Relaxed surfaces of ZrTa2Se6 (C2/m)

Miller indices refer to the conventional cell with roughly a = 15.2 Å, b = 3.6 Å, c = 9.3 Å, beta = 113.8°. A slab's termination, or an adsorbate's site, needn't be the most stable one. Unless it was free, the lattice is the bulk crystal's, which may come from another functional.

A (20-1) slab (12 Se, 4 Ta and 2 Zr atoms), relaxed in r2SCAN+D4:
18
Lattice="3.58 0 0 1.79 9.3331 0 0 0 24.5948" pbc="T T F"
Se 1.79 0.968 7.52
Se 3.578 4.261 7.484
Se 1.786 7.288 7.514
Zr 1.79 3.131 9.108
Ta 3.577 6.293 9.126
Ta 1.792 9.305 9.134
Se 3.582 2.019 10.745
Se 1.788 5.28 10.723
Se 3.582 8.309 10.743
Se 1.788 1.113 13.85
Se 3.578 4.156 13.852
Se 1.792 7.185 13.872
Zr 0 0 15.487
Ta 1.788 3.16 15.461
Ta 3.583 6.172 15.469
Se 3.58 2.164 17.075
Se 1.794 5.177 17.081
Se 3.582 8.204 17.111
